Relaxed structures: I-4 Zr3Te(110) on Pcca BiGaO3(001)

2 cells of Zr3Te(110) on 3 of BiGaO3(001), with [001] along [100]; the film is strained by −4.0% and −4.2% in the plane and +3.8% along its normal. The learned potential PET-MAD placed the film on the substrate, for up to three pairs of terminations. DFT then relaxed up to 6 Å on each side of the interface, with the rest of the substrate held and the rest of the film rigid, and the same atoms of each slab alone.

The interface (24 Bi, 24 Ga, 72 O, 16 Te and 48 Zr atoms), relaxed in r2SCAN+rVV10:
184
Lattice="0 5.4134 0 -15.4294 0 0 0 0 50.4" pbc="T T F"
O -12.032 3.028 7.055
O -6.889 3.028 7.055
O -1.746 3.028 7.055
Bi -10.56 4.145 8.066
Bi -5.417 4.145 8.066
Bi -0.274 4.145 8.066
Ga -12.72 2.04 8.396
Ga -7.577 2.04 8.396
Ga -2.434 2.04 8.396
O -14.514 2.176 8.713
O -9.371 2.176 8.713
O -4.228 2.176 8.713
O -11.798 0.543 8.985
O -6.655 0.543 8.985
O -1.512 0.543 8.985
O -11.81 3.261 9.681
O -6.667 3.261 9.681
O -1.524 3.261 9.681
O -14.548 4.848 10.176
O -9.405 4.848 10.176
O -4.262 4.848 10.176
Bi -10.368 1.34 10.483
Bi -5.225 1.34 10.483
Bi -0.081 1.34 10.483
Ga -12.977 4.161 10.826
Ga -7.834 4.161 10.826
Ga -2.691 4.161 10.826
O -13.55 2.678 11.84
O -8.406 2.678 11.84
O -3.263 2.678 11.84
O -12.117 5.403 11.899
O -6.973 5.403 11.899
O -1.83 5.403 11.899
Ga -12.858 1.353 12.952
Ga -7.715 1.353 12.952
Ga -2.572 1.353 12.952
Bi -10.286 4.06 13.217
Bi -5.143 4.06 13.217
Bi 0 4.06 13.217
O -14.242 0.512 13.839
O -9.099 0.512 13.839
O -3.956 0.512 13.839
O -11.473 2.194 13.839
O -6.33 2.194 13.839
O -1.187 2.194 13.839
O -14.242 3.219 14.846
O -9.099 3.219 14.846
O -3.956 3.219 14.846
O -11.473 4.901 14.846
O -6.33 4.901 14.846
O -1.187 4.901 14.846
Bi -10.286 1.353 15.467
Bi -5.143 1.353 15.467
Bi 0 1.353 15.467
Ga -12.858 4.06 15.733
Ga -7.715 4.06 15.733
Ga -2.572 4.06 15.733
O -13.576 0 16.812
O -8.432 0 16.812
O -3.289 0 16.812
O -12.14 2.707 16.812
O -6.997 2.707 16.812
O -1.854 2.707 16.812
Ga -12.858 1.353 17.891
Ga -7.715 1.353 17.891
Ga -2.572 1.353 17.891
Bi -10.286 4.06 18.156
Bi -5.143 4.06 18.156
Bi 0 4.06 18.156
O -11.473 0.512 18.778
O -6.33 0.512 18.778
O -1.187 0.512 18.778
O -14.242 2.194 18.778
O -9.099 2.194 18.778
O -3.956 2.194 18.778
O -11.473 3.219 19.785
O -6.33 3.219 19.785
O -1.187 3.219 19.785
O -14.242 4.901 19.785
O -9.099 4.901 19.785
O -3.956 4.901 19.785
Bi -10.286 1.353 20.406
Bi -5.143 1.353 20.406
Bi 0 1.353 20.406
Ga -12.858 4.06 20.672
Ga -7.715 4.06 20.672
Ga -2.572 4.06 20.672
O -3.267 2.561 21.546
O -8.465 2.61 21.581
O -13.651 2.741 21.707
O -12.181 5.407 21.767
O -6.958 5.222 21.936
O -1.851 5.191 22.06
Ga -13.072 1.299 22.735
Ga -7.833 1.268 22.712
Ga -2.813 1.28 22.807
Bi -10.533 4.037 22.962
O -9.468 0.57 23.277
O -14.688 0.688 23.324
O -4.426 0.667 23.362
Bi -5.297 4.178 23.39
Bi -0.22 4.248 23.403
O -11.862 2.217 23.817
O -6.837 2.241 23.859
O -1.857 2.171 24.053
O -11.67 4.947 24.574
O -9.464 3.317 24.69
O -6.728 4.755 24.891
Bi -10.463 1.318 25.105
Ga -7.697 3.193 25.229
O -1.346 4.492 25.301
O -4.125 3.802 25.585
O -14.096 4.201 25.644
Ga -2.4 2.755 25.675
Bi -5.657 1.176 26.123
Bi -14.11 1.986 26.054
Ga -12.209 4.283 26.251
Zr -0.312 4.567 27.006
Zr -8.614 1.244 27.423
O -8.635 4.599 27.373
Zr -4.206 4.065 27.514
O -14.024 0.268 27.843
O -2.314 4.797 28.023
Zr -11.957 1.426 28.214
Zr -2.53 1.384 28.413
Zr -10.291 4.106 28.574
Zr -7.229 4.139 28.879
Zr -5.798 1.504 29.044
Zr -15.099 1.641 29.062
Zr -13.421 4.145 29.127
Zr -1.368 4.455 30.08
Zr -9.024 1.757 30.248
Te -3.773 2.848 30.627
Te -11.398 0.099 30.807
Te -6.912 0.224 31.39
Te -14.705 3.088 31.497
Zr -4.084 0.1 31.559
Zr -11.817 2.791 31.569
Zr -14.028 0.337 32.01
Zr -1.507 1.499 32.011
Zr -6.305 2.912 32.047
Zr -9.168 4.16 32.104
Zr -8.66 1.461 33.665
Zr -0.946 4.168 33.665
Zr -11.517 0.275 33.81
Zr -3.803 2.981 33.81
Zr -6.044 0.052 34.16
Zr -13.759 2.758 34.16
Te -3.189 0.297 34.394
Te -10.904 3.004 34.394
Te -14.131 0.043 34.951
Te -6.417 2.75 34.951
Zr -1.045 1.724 35.563
Zr -8.76 4.431 35.563
Zr -4.317 1.556 36.795
Zr -12.032 4.263 36.795
Zr -10.385 1.361 36.863
Zr -2.67 4.067 36.863
Zr -7.495 1.361 37.239
Zr -15.21 4.067 37.239
Zr -13.565 1.564 37.338
Zr -5.85 4.271 37.338
Zr -1.41 1.696 38.527
Zr -9.125 4.403 38.527
Te -3.747 0.011 39.152
Te -11.462 2.717 39.152
Te -14.676 0.268 39.691
Te -6.961 2.974 39.691
Zr -11.815 0.017 40.044
Zr -4.1 2.723 40.044
Zr -6.336 0.236 40.359
Zr -14.051 2.942 40.359
Zr -9.205 1.466 40.459
Zr -1.49 4.173 40.459
Zr -0.971 1.593 41.73
Zr -8.686 4.299 41.73
Zr -3.868 0.2 42.075
Zr -11.583 2.907 42.075
Zr -6.107 2.579 42.416
Zr -13.821 5.286 42.416
Te -10.899 0.237 42.946
Te -3.185 2.943 42.946
Te -14.205 2.578 43.453
Te -6.49 5.285 43.453

The strained slab of I-4 Zr3Te(110) alone (16 Te and 48 Zr atoms), relaxed in r2SCAN+rVV10:
64
Lattice="0 5.4134 0 -15.4294 0 0 0 0 30.24" pbc="T T F"
Zr -8.707 1.464 7.113
Zr -0.993 4.17 7.113
Zr -11.81 1.68 8.005
Zr -4.094 4.386 8.005
Zr -2.494 1.485 8.272
Zr -10.209 4.191 8.272
Zr -15.105 1.516 8.603
Zr -7.39 4.222 8.603
Zr -5.848 1.645 8.681
Zr -13.563 4.352 8.682
Zr -9.06 1.831 9.924
Zr -1.345 4.538 9.924
Te -11.416 0.142 10.46
Te -3.702 2.848 10.46
Te -6.935 0.344 11.074
Te -14.65 3.051 11.074
Zr -4.084 0.144 11.236
Zr -11.799 2.851 11.237
Zr -14.018 0.318 11.639
Zr -6.303 3.024 11.639
Zr -1.459 1.552 11.807
Zr -9.174 4.258 11.807
Zr -8.662 1.546 13.328
Zr -0.948 4.252 13.328
Zr -11.519 0.359 13.473
Zr -3.805 3.066 13.473
Zr -6.046 0.137 13.823
Zr -13.761 2.843 13.823
Te -3.191 0.382 14.058
Te -10.906 3.088 14.058
Te -14.133 0.128 14.614
Te -6.419 2.835 14.614
Zr -1.047 1.809 15.227
Zr -8.762 4.516 15.227
Zr -10.387 1.445 16.526
Zr -4.319 1.641 16.458
Zr -2.672 4.152 16.526
Zr -12.034 4.348 16.458
Zr -7.497 1.446 16.903
Zr -15.212 4.152 16.903
Zr -13.567 1.649 17.002
Zr -5.852 4.355 17.002
Zr -1.412 1.781 18.191
Zr -9.127 4.488 18.191
Te -3.749 0.095 18.815
Te -11.464 2.802 18.815
Te -14.678 0.352 19.355
Te -6.963 3.059 19.355
Zr -11.817 0.101 19.707
Zr -4.102 2.808 19.707
Zr -6.338 0.321 20.022
Zr -14.053 3.027 20.022
Zr -9.207 1.551 20.123
Zr -1.492 4.258 20.123
Zr -0.973 1.677 21.393
Zr -8.688 4.384 21.393
Zr -3.87 0.285 21.738
Zr -11.585 2.991 21.738
Zr -6.109 2.664 22.08
Zr -13.823 5.371 22.08
Te -10.901 0.322 22.609
Te -3.187 3.028 22.609
Te -14.207 2.663 23.116
Te -6.492 5.37 23.116

The interface (24 Bi, 24 Ga, 72 O, 16 Te and 48 Zr atoms), relaxed in r2SCAN+rVV10:
184
Lattice="0 5.4134 0 -15.4294 0 0 0 0 51.2" pbc="T T F"
O -12.032 3.028 6.809
O -6.889 3.028 6.809
O -1.746 3.028 6.809
Bi -10.56 4.145 7.819
Bi -5.417 4.145 7.819
Bi -0.274 4.145 7.819
Ga -12.72 2.04 8.15
Ga -7.577 2.04 8.15
Ga -2.434 2.04 8.15
O -14.514 2.176 8.466
O -9.371 2.176 8.466
O -4.228 2.176 8.466
O -11.798 0.543 8.738
O -6.655 0.543 8.738
O -1.512 0.543 8.738
O -11.81 3.261 9.434
O -6.667 3.261 9.434
O -1.524 3.261 9.434
O -14.548 4.848 9.93
O -9.405 4.848 9.93
O -4.262 4.848 9.93
Bi -10.368 1.34 10.237
Bi -5.225 1.34 10.237
Bi -0.081 1.34 10.237
Ga -12.977 4.161 10.579
Ga -7.834 4.161 10.579
Ga -2.691 4.161 10.579
O -13.55 2.678 11.593
O -8.406 2.678 11.593
O -3.263 2.678 11.593
O -12.117 5.403 11.653
O -6.973 5.403 11.653
O -1.83 5.403 11.653
Ga -12.858 1.353 12.705
Ga -7.715 1.353 12.705
Ga -2.572 1.353 12.705
Bi -10.286 4.06 12.97
Bi -5.143 4.06 12.97
Bi 0 4.06 12.97
O -14.242 0.512 13.592
O -9.099 0.512 13.592
O -3.956 0.512 13.592
O -11.473 2.194 13.592
O -6.33 2.194 13.592
O -1.187 2.194 13.592
O -14.242 3.219 14.599
O -9.099 3.219 14.599
O -3.956 3.219 14.599
O -11.473 4.901 14.599
O -6.33 4.901 14.599
O -1.187 4.901 14.599
Bi -10.286 1.353 15.221
Bi -5.143 1.353 15.221
Bi 0 1.353 15.221
Ga -12.858 4.06 15.486
Ga -7.715 4.06 15.486
Ga -2.572 4.06 15.486
O -13.576 0 16.565
O -8.432 0 16.565
O -3.289 0 16.565
O -12.14 2.707 16.565
O -6.997 2.707 16.565
O -1.854 2.707 16.565
Ga -12.858 1.353 17.644
Ga -7.715 1.353 17.644
Ga -2.572 1.353 17.644
Bi -10.286 4.06 17.91
Bi -5.143 4.06 17.91
Bi 0 4.06 17.91
O -11.473 0.512 18.531
O -6.33 0.512 18.531
O -1.187 0.512 18.531
O -14.242 2.194 18.531
O -9.099 2.194 18.531
O -3.956 2.194 18.531
O -11.473 3.219 19.538
O -6.33 3.219 19.538
O -1.187 3.219 19.538
O -14.242 4.901 19.538
O -9.099 4.901 19.538
O -3.956 4.901 19.538
Bi -10.286 1.353 20.16
Bi -5.143 1.353 20.16
Bi 0 1.353 20.16
Ga -12.858 4.06 20.425
Ga -7.715 4.06 20.425
Ga -2.572 4.06 20.425
O -13.453 2.664 21.478
O -8.39 2.663 21.456
O -3.341 2.696 21.459
O -1.911 5.401 21.545
O -12.014 5.254 21.638
O -6.932 5.318 21.604
Ga -13.012 1.211 22.546
Ga -2.753 1.286 22.541
O -14.633 0.419 22.641
Ga -7.844 1.256 22.576
Bi -10.485 4.064 22.757
O -9.465 0.455 22.858
Bi -0.08 3.916 22.901
Bi -5.491 4.084 22.979
O -4.373 0.646 23.246
O -6.764 2.261 23.703
O -11.978 1.96 23.857
O -1.817 2.133 23.866
O -1.411 4.732 24.429
O -6.812 5.048 24.455
O -14.361 3.489 24.636
O -11.378 4.576 24.621
O -4.325 3.485 24.996
Bi -5.337 1.362 25.063
Bi -0.214 1.044 25.239
Ga -12.654 3.216 25.249
Ga -2.288 3.312 25.302
Bi -10.519 1.111 25.405
Ga -7.062 4.441 26.212
O -3.325 0.163 26.453
O -8.689 3.357 26.488
O -13.834 0.351 26.654
Zr -4.368 4.015 27.104
O -8.057 0.326 27.358
Zr -2.263 1.429 27.671
Zr -12.524 1.472 27.668
Zr -7.499 2.299 27.844
Zr -9.838 4.256 27.924
Zr -15.115 5.307 28.142
Te -4.98 1.415 28.711
Te -12.594 4.08 28.851
Te -10.006 1.534 29.142
Te -2.129 4.042 29.072
Zr -7.381 5.238 29.614
Zr -15.014 2.517 29.759
Zr -4.118 5.271 30.97
Zr -13.573 0.162 31.119
Zr -11.789 2.57 31.125
Zr -5.821 2.847 31.061
Zr -8.615 2.79 31.302
Zr -0.972 0.094 31.368
Zr -2.592 2.548 31.511
Zr -10.271 5.246 31.494
Zr -14.811 2.49 32.727
Zr -7.088 5.208 32.671
Te -4.774 1.473 33.328
Te -12.489 4.179 33.328
Te -9.23 1.216 33.879
Te -1.515 3.922 33.879
Zr -12.083 1.472 34.119
Zr -4.368 4.179 34.119
Zr -2.164 1.23 34.455
Zr -9.879 3.937 34.455
Zr -14.723 0.049 34.616
Zr -7.008 2.756 34.616
Zr -7.543 0.013 36.164
Zr -15.258 2.72 36.164
Zr -4.686 1.2 36.309
Zr -12.401 3.906 36.309
Zr -10.159 1.422 36.659
Zr -2.444 4.129 36.659
Te -13.014 1.177 36.893
Te -5.299 3.884 36.893
Te -2.072 1.431 37.45
Te -9.787 4.137 37.45
Zr -7.443 2.457 38.062
Zr -15.158 5.163 38.062
Zr -4.216 2.605 39.239
Zr -11.931 5.311 39.239
Zr -5.784 0.053 39.417
Zr -13.499 2.76 39.417
Zr -8.72 0.022 39.828
Zr -1.006 2.728 39.828
Zr -10.257 2.538 39.859
Zr -2.543 5.245 39.859
Zr -7.07 2.553 40.964
Zr -14.784 5.259 40.964
Te -12.294 1.616 41.938
Zr -3.373 1.694 41.911
Te -4.58 4.322 41.938
Zr -11.087 4.4 41.911
Zr -15.139 2.332 42.532
Zr -7.424 5.039 42.532
Zr -9.402 1.791 42.895
Zr -1.688 4.498 42.895
Te -1.84 1.784 44.399
Te -9.555 4.491 44.399

The strained slab of I-4 Zr3Te(110) alone (16 Te and 48 Zr atoms), relaxed in r2SCAN+rVV10:
64
Lattice="0 5.4134 0 -15.4294 0 0 0 0 32" pbc="T T F"
Te -4.93 1.955 7.038
Te -12.649 4.675 7.04
Zr -12.684 1.932 8.511
Zr -4.967 4.625 8.513
Zr -7.06 2.453 8.924
Zr -14.781 5.174 8.924
Zr -3.238 1.628 9.389
Zr -10.957 4.337 9.392
Te -9.819 1.594 9.479
Te -2.103 4.298 9.48
Zr -15.047 2.59 10.437
Zr -7.332 5.291 10.436
Zr -13.444 0.13 11.63
Zr -11.858 2.591 11.569
Zr -5.727 2.838 11.629
Zr -4.144 5.3 11.569
Zr -0.955 0.11 11.965
Zr -8.67 2.815 11.965
Zr -2.516 2.641 12.127
Zr -10.23 5.346 12.127
Zr -14.721 2.491 13.354
Zr -7.006 5.198 13.354
Te -4.685 1.499 13.941
Te -12.4 4.205 13.941
Te -9.141 1.242 14.491
Te -1.426 3.949 14.491
Zr -11.994 1.498 14.731
Zr -4.279 4.205 14.731
Zr -2.075 1.256 15.067
Zr -9.79 3.963 15.067
Zr -14.634 0.075 15.228
Zr -6.919 2.782 15.228
Zr -7.454 0.039 16.776
Zr -15.168 2.746 16.776
Zr -4.597 1.225 16.921
Zr -12.312 3.932 16.921
Zr -10.07 1.448 17.271
Zr -2.355 4.155 17.271
Te -12.925 1.203 17.506
Te -5.21 3.91 17.506
Te -1.983 1.457 18.062
Te -9.697 4.163 18.062
Zr -7.354 2.483 18.674
Zr -15.069 5.189 18.674
Zr -4.128 2.631 19.851
Zr -11.842 5.337 19.851
Zr -5.695 0.079 20.029
Zr -13.41 2.786 20.029
Zr -8.631 0.048 20.441
Zr -0.917 2.755 20.441
Zr -10.168 2.564 20.471
Zr -2.454 5.271 20.471
Zr -6.981 2.579 21.576
Zr -14.696 5.285 21.576
Zr -3.284 1.72 22.523
Zr -10.998 4.426 22.523
Te -12.205 1.642 22.55
Te -4.491 4.348 22.55
Zr -15.05 2.358 23.144
Zr -7.335 5.065 23.144
Zr -9.313 1.817 23.507
Zr -1.599 4.524 23.507
Te -1.751 1.81 25.011
Te -9.466 4.517 25.011
